Relaxed structures: Pm-3m NdB6(111) on P-6m2 WC(10-11)

3 cells of NdB6(111) on 8 of WC(10-11), with [10-1] along [1-210]; the film is strained by +0.0% and −0.4% in the plane and +0.1% along its normal. The learned potential PET-MAD placed the film on the substrate, for up to three pairs of terminations. DFT then relaxed up to 6 Å on each side of the interface, with the rest of the substrate held and the rest of the film rigid, and the same atoms of each slab alone.

The interface (90 B, 56 C, 15 Nd and 56 W atoms), relaxed in r2SCAN+rVV10:
217
Lattice="-5.8098 0 0 -2.9049 -15.1547 0 0 0 38.4" pbc="T T F"
C -5.812 -12.21 7.25
C -2.908 -12.21 7.25
C -7.265 -8.421 7.25
C -4.36 -8.421 7.25
C -5.812 -4.632 7.25
C -2.908 -4.632 7.25
C -4.36 -0.844 7.25
C -1.455 -0.844 7.25
W -7.26 -13.758 7.536
W -4.355 -13.758 7.536
W -5.808 -9.969 7.536
W -2.903 -9.969 7.536
W -4.355 -6.181 7.536
W -1.45 -6.181 7.536
W -5.808 -2.392 7.536
W -2.903 -2.392 7.536
C -5.81 -14.297 9.093
C -2.905 -14.297 9.093
C -7.263 -10.508 9.093
C -4.358 -10.508 9.093
C -5.81 -6.72 9.093
C -2.905 -6.72 9.093
C -4.358 -2.931 9.093
C -1.453 -2.931 9.093
W -5.811 -12.131 9.385
W -2.906 -12.131 9.385
W -7.263 -8.343 9.385
W -4.358 -8.343 9.385
W -5.811 -4.554 9.385
W -2.906 -4.554 9.385
W -4.358 -0.765 9.385
W -1.453 -0.765 9.385
C -7.264 -12.642 10.988
C -4.359 -12.642 10.988
C -5.811 -8.854 10.988
C -2.906 -8.854 10.988
C -4.359 -5.065 10.988
C -1.454 -5.065 10.988
C -5.811 -1.276 10.988
C -2.906 -1.276 10.988
W -5.81 -14.253 11.292
W -2.905 -14.253 11.292
W -7.262 -10.465 11.292
W -4.357 -10.465 11.292
W -5.81 -6.676 11.292
W -2.905 -6.676 11.292
W -4.357 -2.887 11.292
W -1.452 -2.887 11.292
C -7.262 -14.761 12.871
C -4.357 -14.761 12.871
C -5.81 -10.973 12.871
C -2.905 -10.973 12.871
C -4.357 -7.184 12.871
C -1.453 -7.184 12.871
C -5.81 -3.396 12.871
C -2.905 -3.396 12.871
W -7.262 -12.589 13.185
W -4.357 -12.589 13.185
W -5.81 -8.8 13.185
W -2.905 -8.8 13.185
W -4.357 -5.011 13.185
W -1.453 -5.011 13.185
W -5.81 -1.223 13.185
W -2.905 -1.223 13.185
C -5.814 -5.529 14.742
C -4.357 -1.727 14.731
C -1.455 -1.726 14.734
C -5.804 -13.08 14.769
C -2.898 -13.085 14.763
C -7.264 -9.303 14.769
C -4.354 -9.306 14.768
C -2.909 -5.526 14.761
W -5.815 -3.347 15.04
W -2.908 -3.349 15.04
W -7.253 -14.699 15.057
W -4.354 -14.696 15.056
W -5.801 -10.919 15.084
W -2.903 -10.92 15.079
W -4.356 -7.134 15.069
W -1.463 -7.133 15.068
C -5.819 -7.638 16.625
C -4.374 -3.856 16.601
C -1.461 -3.854 16.602
C -5.798 -0.044 16.626
C -2.89 -0.043 16.609
C -7.263 -11.415 16.674
C -4.342 -11.411 16.659
C -2.915 -7.633 16.689
W -5.828 -5.455 16.924
W -4.351 -1.684 16.894
W -1.46 -1.677 16.9
W -2.883 -13.05 16.985
W -5.772 -13.046 17.003
W -4.356 -9.253 16.986
W -7.269 -9.249 16.984
W -2.924 -5.46 16.963
C -5.823 -2.194 18.386
C -2.922 -2.239 18.405
C -7.242 -13.527 18.488
C -2.914 -9.717 18.546
C -1.462 -5.951 18.53
C -4.27 -13.542 18.595
C -5.806 -9.724 18.586
C -4.42 -5.948 18.565
W -5.83 -7.55 18.705
W -4.41 -3.769 18.715
W -1.478 -3.753 18.727
W -7.208 -11.367 18.832
W -5.726 -0.107 18.759
W -2.9 -0.058 18.803
W -4.288 -11.363 18.896
W -2.903 -7.561 18.88
B -3.062 -9.583 20.207
B -6.871 -5.835 20.154
B -4.978 -5.798 20.174
B -5.924 -4.34 20.454
B -2.444 -11.131 20.742
B -4.091 -0.719 20.681
B -2.284 -0.769 20.82
B -6.044 -14.521 20.968
B -4.023 -10.811 21.008
Nd -6.047 -9.01 21.248
Nd -3.342 -13.713 21.312
B -3.09 -8.138 21.318
B -3.977 -6.564 21.345
B -2.175 -6.559 21.347
Nd -3.122 -3.54 21.444
B -6.028 -3.096 21.612
B -5.209 -1.53 21.6
B -6.105 -13.135 21.732
B -6.994 -11.681 21.658
B -5.254 -11.606 21.702
B -1.126 -1.573 21.668
B -4.012 -7.611 22.806
B -2.22 -7.62 22.822
B -3.102 -6.1 22.849
B -6.975 -12.637 23.143
B -5.234 -12.613 23.148
B -6.154 -11.13 23.134
B -5.16 -2.559 23.077
B -1.088 -2.596 23.093
B -0.244 -1.062 23.092
Nd -3.164 -10.513 23.547
Nd -6.021 -5.401 23.466
Nd -3.211 -0.337 23.456
B -5.151 -8.259 23.927
B -6.931 -8.248 23.944
B -3.184 -14.863 24.042
B -6.073 -9.766 24.023
B -3.136 -4.798 23.967
B -4.013 -3.25 24.038
B -8.125 -13.344 24.058
B -4.06 -13.327 24.068
B -2.255 -3.26 24.052
B -5.171 -9.255 25.417
B -6.944 -9.243 25.423
B -6.045 -7.732 25.391
B -4.022 -4.287 25.436
B -2.282 -4.286 25.445
B -8.108 -14.353 25.469
B -4.036 -14.352 25.476
B -3.17 -12.839 25.483
B -3.147 -2.757 25.468
Nd -6.06 -12.161 25.895
Nd -3.155 -7.109 25.895
Nd -6.06 -2.058 25.895
B -6.933 -15.023 26.413
B -5.189 -15.023 26.413
B -3.154 -11.483 26.413
B -4.029 -9.972 26.413
B -2.284 -9.972 26.413
B -6.059 -6.431 26.413
B -5.189 -4.92 26.413
B -1.124 -4.92 26.413
B -3.154 -1.379 26.413
B -6.063 -14.513 27.854
B -4.032 -10.98 27.856
B -2.282 -10.98 27.857
B -3.158 -9.461 27.854
B -6.937 -5.929 27.856
B -5.187 -5.929 27.857
B -6.063 -4.41 27.854
B -4.032 -0.877 27.856
B -2.282 -0.877 27.857
Nd -3.153 -13.848 28.289
Nd -6.058 -8.796 28.289
Nd -3.153 -3.744 28.289
B -6.061 -13.159 28.835
B -6.925 -11.659 28.84
B -5.198 -11.661 28.838
B -3.156 -8.107 28.835
B -4.021 -6.608 28.84
B -2.293 -6.609 28.838
B -6.061 -3.056 28.835
B -5.198 -1.558 28.838
B -1.116 -1.556 28.84
B -6.916 -12.657 30.317
B -5.202 -12.658 30.317
B -6.06 -11.175 30.323
B -4.011 -7.606 30.317
B -2.298 -7.606 30.317
B -3.155 -6.124 30.323
B -5.203 -2.555 30.317
B -1.106 -2.554 30.317
B -0.25 -1.072 30.323
Nd -3.162 -10.481 30.651
Nd -6.067 -5.429 30.651
Nd -3.162 -0.378 30.651
B -3.153 -14.778 31.067
B -8.159 -13.386 31.069
B -3.959 -13.388 31.063
B -6.057 -9.727 31.067
B -6.864 -8.336 31.063
B -5.255 -8.334 31.069
B -3.153 -4.675 31.067
B -3.959 -3.284 31.063
B -2.35 -3.283 31.069

The strained slab of Pm-3m NdB6(111) alone (90 B and 15 Nd atoms), relaxed in r2SCAN+rVV10:
105
Lattice="-5.8098 0 0 -2.9049 -15.1547 0 0 0 24" pbc="T T F"
B -6.028 -14.633 6.88
B -3.931 -10.981 6.878
B -2.317 -10.979 6.871
B -3.123 -9.582 6.88
B -6.836 -5.93 6.878
B -5.221 -5.928 6.871
B -6.028 -4.53 6.88
B -3.931 -0.878 6.878
B -2.316 -0.876 6.871
Nd -3.131 -13.883 7.4
Nd -6.036 -8.831 7.4
Nd -3.131 -3.78 7.4
B -6.032 -13.207 7.669
B -6.897 -11.7 7.661
B -5.162 -11.698 7.668
B -3.127 -8.155 7.669
B -3.992 -6.649 7.661
B -2.257 -6.646 7.668
B -6.032 -3.103 7.669
B -5.162 -1.595 7.668
B -1.087 -1.597 7.661
B -6.91 -12.705 9.12
B -5.158 -12.705 9.121
B -6.034 -11.188 9.121
B -4.005 -7.653 9.12
B -2.253 -7.654 9.121
B -3.13 -6.137 9.121
B -5.158 -2.602 9.121
B -1.1 -2.602 9.12
B -0.225 -1.085 9.121
Nd -3.128 -10.517 9.658
Nd -6.033 -5.466 9.658
Nd -3.128 -0.414 9.658
B -3.131 -14.905 10.102
B -8.059 -13.374 10.103
B -4.009 -13.375 10.104
B -6.036 -9.853 10.102
B -6.914 -8.324 10.104
B -5.154 -8.322 10.103
B -3.131 -4.802 10.102
B -4.009 -3.272 10.104
B -2.249 -3.271 10.103
B -8.065 -14.39 11.529
B -4.005 -14.391 11.531
B -3.129 -12.869 11.533
B -6.91 -9.34 11.531
B -5.16 -9.339 11.529
B -6.034 -7.818 11.533
B -4.005 -4.288 11.531
B -2.255 -4.287 11.529
B -3.129 -2.766 11.533
Nd -6.034 -12.202 11.979
Nd -3.129 -7.151 11.979
Nd -6.034 -2.099 11.979
B -6.908 -15.065 12.497
B -5.163 -15.065 12.498
B -3.129 -11.524 12.498
B -4.003 -10.013 12.497
B -2.258 -10.013 12.498
B -6.034 -6.472 12.498
B -5.163 -4.962 12.498
B -1.098 -4.961 12.497
B -3.129 -1.421 12.498
B -6.037 -14.554 13.938
B -4.006 -11.022 13.94
B -2.256 -11.022 13.942
B -3.133 -9.503 13.938
B -6.911 -5.97 13.94
B -5.161 -5.97 13.942
B -6.037 -4.451 13.938
B -4.006 -0.919 13.94
B -2.256 -0.919 13.942
Nd -3.128 -13.889 14.373
Nd -6.033 -8.838 14.373
Nd -3.127 -3.786 14.373
B -6.035 -13.2 14.919
B -6.9 -11.701 14.924
B -5.172 -11.702 14.922
B -3.13 -8.149 14.919
B -2.267 -6.651 14.922
B -3.995 -6.649 14.924
B -6.035 -3.097 14.919
B -5.172 -1.599 14.922
B -1.09 -1.598 14.924
B -6.891 -12.699 16.402
B -5.177 -12.699 16.401
B -6.034 -11.217 16.408
B -3.986 -7.647 16.402
B -2.272 -7.648 16.401
B -3.129 -6.165 16.408
B -5.177 -2.596 16.401
B -1.081 -2.595 16.402
B -0.224 -1.113 16.408
Nd -3.137 -10.522 16.736
Nd -6.042 -5.471 16.736
Nd -3.137 -0.419 16.736
B -3.933 -13.429 17.148
B -6.838 -8.378 17.148
B -3.933 -3.326 17.148
B -3.127 -14.82 17.151
B -8.134 -13.428 17.153
B -6.032 -9.768 17.151
B -5.229 -8.376 17.153
B -3.127 -4.716 17.151
B -2.324 -3.325 17.153
